Relaxed surfaces of RhO2 (P42/mnm)

Miller indices refer to the conventional cell with roughly a = 4.5 Å, c = 3.1 Å. A slab's termination, or an adsorbate's site, needn't be the most stable one. Unless it was free, the lattice is the bulk crystal's, which may come from another functional.

A (110) slab with OH added as an adsorbate (1 H, 25 O and 12 Rh atoms, net moment 2.4 μB), relaxed in r2SCAN with the first 22 atoms held:
38
Lattice="6.1773 0 0 0 6.3568 0 0 0 23.1599" pbc="T T F"
O 0 0 5.937
O 3.089 0 5.937
Rh 1.544 0 7.121
Rh 4.633 0 7.121
O 1.544 1.965 7.074
O 4.633 1.965 7.074
O 1.544 4.392 7.074
O 4.633 4.392 7.074
Rh 0 3.178 7.214
Rh 3.089 3.178 7.214
O 0 0 8.378
O 3.089 0 8.378
O 0 3.178 9.102
O 3.089 3.178 9.102
Rh 0 0 10.33
Rh 3.089 0 10.33
O 1.544 1.231 10.33
O 4.633 1.231 10.33
Rh 1.544 3.178 10.33
Rh 4.633 3.178 10.33
O 1.544 5.126 10.33
O 4.633 5.126 10.33
O 3.086 3.166 11.544
O 0.002 3.17 11.57
O 0.002 0.008 12.267
O 3.086 0.01 12.267
Rh 3.094 3.18 13.422
Rh 1.546 0.008 13.527
Rh 4.631 0.005 13.523
O 1.546 1.967 13.542
O 4.632 4.403 13.475
O 4.619 1.961 13.554
Rh 6.176 3.184 13.563
O 1.562 4.398 13.567
O 0.001 6.321 14.715
O 3.089 6.337 14.715
O 6.07 3.217 15.462
H 0.582 3.802 15.809

A (110) slab with C added as an adsorbate (1 C, 24 O and 12 Rh atoms, net moment 3.5 μB), relaxed in r2SCAN with the first 22 atoms held:
37
Lattice="6.1773 0 0 0 6.3568 0 0 0 23.1599" pbc="T T F"
O 0 0 5.937
O 3.089 0 5.937
Rh 1.544 0 7.121
Rh 4.633 0 7.121
O 1.544 1.965 7.074
O 4.633 1.965 7.074
O 1.544 4.392 7.074
O 4.633 4.392 7.074
Rh 0 3.178 7.214
Rh 3.089 3.178 7.214
O 0 0 8.378
O 3.089 0 8.378
O 0 3.178 9.102
O 3.089 3.178 9.102
Rh 0 0 10.33
Rh 3.089 0 10.33
O 1.544 1.231 10.33
O 4.633 1.231 10.33
Rh 1.544 3.178 10.33
Rh 4.633 3.178 10.33
O 1.544 5.126 10.33
O 4.633 5.126 10.33
O 0.024 3.178 11.544
O 3.065 3.178 11.544
O 0.002 0 12.303
O 3.086 0 12.303
O 4.633 2.001 13.543
Rh 0.092 3.178 13.484
Rh 2.996 3.178 13.484
O 4.633 4.356 13.543
Rh 1.544 0 13.568
Rh 4.633 0 13.584
O 1.544 1.958 13.752
O 1.544 4.399 13.752
C 4.633 3.178 14.606
O 3.106 0 14.765
O 6.16 0 14.765

A (110) slab with C added as an adsorbate (1 C, 24 O and 12 Rh atoms, net moment 4.2 μB), relaxed in r2SCAN with the first 22 atoms held:
37
Lattice="6.1773 0 0 0 6.3568 0 0 0 23.1599" pbc="T T F"
O 0 0 5.937
O 3.089 0 5.937
Rh 1.544 0 7.121
Rh 4.633 0 7.121
O 1.544 1.965 7.074
O 4.633 1.965 7.074
O 1.544 4.392 7.074
O 4.633 4.392 7.074
Rh 0 3.178 7.214
Rh 3.089 3.178 7.214
O 0 0 8.378
O 3.089 0 8.378
O 0 3.178 9.102
O 3.089 3.178 9.102
Rh 0 0 10.33
Rh 3.089 0 10.33
O 1.544 1.231 10.33
O 4.633 1.231 10.33
Rh 1.544 3.178 10.33
Rh 4.633 3.178 10.33
O 1.544 5.126 10.33
O 4.633 5.126 10.33
O 0 3.178 11.543
O 3.089 3.178 11.543
O 0 0 12.275
O 3.089 0 12.271
Rh 3.089 3.178 13.406
Rh 1.544 0 13.529
Rh 4.634 0 13.529
O 1.554 1.951 13.539
O 4.624 1.951 13.539
O 1.554 4.406 13.539
O 4.624 4.406 13.539
Rh 0 3.178 13.868
O 0 0 14.727
O 3.089 0 14.718
C 0 3.178 15.52

A (110) slab with C added as an adsorbate (1 C, 24 O and 12 Rh atoms, net moment 1.9 μB), relaxed in r2SCAN with the first 22 atoms held:
37
Lattice="6.1773 0 0 0 6.3568 0 0 0 23.1599" pbc="T T F"
O 0 0 5.937
O 3.089 0 5.937
Rh 1.544 0 7.121
Rh 4.633 0 7.121
O 1.544 1.965 7.074
O 4.633 1.965 7.074
O 1.544 4.392 7.074
O 4.633 4.392 7.074
Rh 0 3.178 7.214
Rh 3.089 3.178 7.214
O 0 0 8.378
O 3.089 0 8.378
O 0 3.178 9.102
O 3.089 3.178 9.102
Rh 0 0 10.33
Rh 3.089 0 10.33
O 1.544 1.231 10.33
O 4.633 1.231 10.33
Rh 1.544 3.178 10.33
Rh 4.633 3.178 10.33
O 1.544 5.126 10.33
O 4.633 5.126 10.33
O 0 3.17 11.577
O 3.088 3.17 11.577
O 3.095 6.356 12.288
O 6.171 6.356 12.288
Rh 1.544 0.011 13.409
Rh 4.633 0.002 13.435
Rh 3.091 3.184 13.495
Rh 6.175 3.184 13.495
O 1.544 1.933 13.694
O 4.633 1.928 13.704
O 1.544 4.435 13.697
O 4.633 4.431 13.693
O 0.382 5.528 16.508
C 1.544 5.526 16.495
O 2.707 5.528 16.508

A (110) slab (24 O and 12 Rh atoms, net moment 2.1 μB), relaxed in r2SCAN with the first 22 atoms held:
36
Lattice="6.1773 0 0 0 6.3568 0 0 0 23.1599" pbc="T T F"
O 0 0 5.937
O 3.089 0 5.937
Rh 1.544 0 7.121
Rh 4.633 0 7.121
O 1.544 1.965 7.074
O 4.633 1.965 7.074
O 1.544 4.392 7.074
O 4.633 4.392 7.074
Rh 0 3.178 7.214
Rh 3.089 3.178 7.214
O 0 0 8.378
O 3.089 0 8.378
O 0 3.178 9.102
O 3.089 3.178 9.102
Rh 0 0 10.33
Rh 3.089 0 10.33
O 1.544 1.231 10.33
O 4.633 1.231 10.33
Rh 1.544 3.178 10.33
Rh 4.633 3.178 10.33
O 1.544 5.126 10.33
O 4.633 5.126 10.33
O 0 3.178 11.559
O 3.089 3.178 11.559
O 0 0 12.273
O 3.089 0 12.272
Rh 0 3.178 13.445
Rh 3.089 3.178 13.445
Rh 1.545 0 13.532
Rh 4.633 0 13.532
O 1.544 1.966 13.583
O 4.633 1.966 13.583
O 1.544 4.391 13.583
O 4.633 4.391 13.583
O 0 0 14.723
O 3.089 0 14.723

A (110) slab with CH3 added as an adsorbate (1 C, 3 H, 24 O and 12 Rh atoms, net moment 2.9 μB), relaxed in r2SCAN with the first 22 atoms held:
40
Lattice="6.1773 0 0 0 6.3568 0 0 0 23.1599" pbc="T T F"
O 0 0 5.937
O 3.089 0 5.937
Rh 1.544 0 7.121
Rh 4.633 0 7.121
O 1.544 1.965 7.074
O 4.633 1.965 7.074
O 1.544 4.392 7.074
O 4.633 4.392 7.074
Rh 0 3.178 7.214
Rh 3.089 3.178 7.214
O 0 0 8.378
O 3.089 0 8.378
O 0 3.178 9.102
O 3.089 3.178 9.102
Rh 0 0 10.33
Rh 3.089 0 10.33
O 1.544 1.231 10.33
O 4.633 1.231 10.33
Rh 1.544 3.178 10.33
Rh 4.633 3.178 10.33
O 1.544 5.126 10.33
O 4.633 5.126 10.33
O 0 3.165 11.558
O 3.089 3.164 11.562
O 0 0.008 12.292
O 3.089 0.015 12.268
Rh 0 3.195 13.448
Rh 1.579 0.011 13.524
Rh 4.598 0.011 13.524
Rh 3.089 3.187 13.454
O 1.542 1.971 13.625
O 4.635 1.971 13.625
O 1.551 4.407 13.598
O 4.627 4.407 13.598
O 3.089 0.006 14.73
O 0 6.271 14.832
H 6.162 1.745 15.836
C 0 0.663 16.024
H 0.904 0.424 16.589
H 5.29 0.399 16.604

A (110) slab with OH added as an adsorbate (1 H, 25 O and 12 Rh atoms), relaxed in RPBE with the first 22 atoms held:
38
Lattice="6.2495 0 0 0 6.4631 0 0 0 23.3007" pbc="T T F"
O 0 0 5.931
O 3.125 0 5.931
O 1.562 2.006 7.04
O 4.687 2.006 7.04
O 1.562 4.457 7.04
O 4.687 4.457 7.04
Rh 1.562 0 7.126
Rh 4.687 0 7.126
Rh 0 3.232 7.22
Rh 3.125 3.232 7.22
O 0 0 8.405
O 3.125 0 8.405
O 0 3.232 9.142
O 3.125 3.232 9.142
Rh 0 0 10.4
Rh 3.125 0 10.4
O 1.562 1.252 10.4
O 4.687 1.252 10.4
Rh 1.562 3.232 10.4
Rh 4.687 3.232 10.4
O 1.562 5.211 10.4
O 4.687 5.211 10.4
O 3.125 3.201 11.641
O 0 3.219 11.657
O 0 0.015 12.383
O 3.125 0.02 12.382
Rh 3.125 3.238 13.557
Rh 1.565 0.013 13.653
Rh 4.685 0.013 13.653
O 1.569 2.005 13.709
O 4.681 2.005 13.709
Rh 0 3.248 13.73
O 1.572 4.478 13.663
O 4.678 4.479 13.664
O 0 6.421 14.85
O 3.125 6.46 14.851
O 0.001 3.281 15.668
H 6.247 4.224 15.931

A (110) slab with S added as an adsorbate (24 O, 12 Rh and 1 S atoms, net moment 7.6 μB), relaxed in r2SCAN with the first 22 atoms held:
37
Lattice="6.1773 0 0 0 6.3568 0 0 0 23.1599" pbc="T T F"
O 0 0 5.937
O 3.089 0 5.937
Rh 1.544 0 7.121
Rh 4.633 0 7.121
O 1.544 1.965 7.074
O 4.633 1.965 7.074
O 1.544 4.392 7.074
O 4.633 4.392 7.074
Rh 0 3.178 7.214
Rh 3.089 3.178 7.214
O 0 0 8.378
O 3.089 0 8.378
O 0 3.178 9.102
O 3.089 3.178 9.102
Rh 0 0 10.33
Rh 3.089 0 10.33
O 1.544 1.231 10.33
O 4.633 1.231 10.33
Rh 1.544 3.178 10.33
Rh 4.633 3.178 10.33
O 1.544 5.126 10.33
O 4.633 5.126 10.33
O 3.089 3.278 11.547
O 0 3.276 11.553
O 3.089 6.085 12.273
O 0 6.221 12.299
O 1.584 1.854 13.27
O 4.594 1.854 13.27
Rh 3.089 3.107 13.423
Rh 1.584 6.284 13.516
Rh 4.593 6.284 13.516
Rh 0 3.034 13.58
O 1.542 4.3 13.792
O 4.635 4.3 13.792
O 3.089 0.069 14.703
O 0 0.373 14.9
S 0 1.861 15.538
